Relaxed surfaces of P3Ta4Bi2 (P63/mmc)

Miller indices refer to the conventional cell with roughly a = 3.3 Å, c = 35.0 Å. A slab's termination, or an adsorbate's site, needn't be the most stable one. Unless it was free, the lattice is the bulk crystal's, which may come from another functional.

A (0001) slab (4 Bi, 6 P and 8 Ta atoms), relaxed in r2SCAN+D4:
18
Lattice="3.3049 0 0 -1.6524 2.8621 0 0 0 48.2039" pbc="T T F"
Bi 1.652 0.954 7.456
Ta 0 0 9.861
P 1.652 0.954 11.45
Ta 0 0 13.127
P 1.652 0.954 14.782
Ta 0 0 16.437
P 1.652 0.954 18.115
Ta 0 0 19.704
Bi 1.652 0.954 22.114
Bi 0 1.908 26.09
Ta 0 0 28.5
P 0 1.908 30.089
Ta 0 0 31.766
P 0 1.908 33.422
Ta 0 0 35.077
P 0 1.908 36.754
Ta 0 0 38.343
Bi 0 1.908 40.748
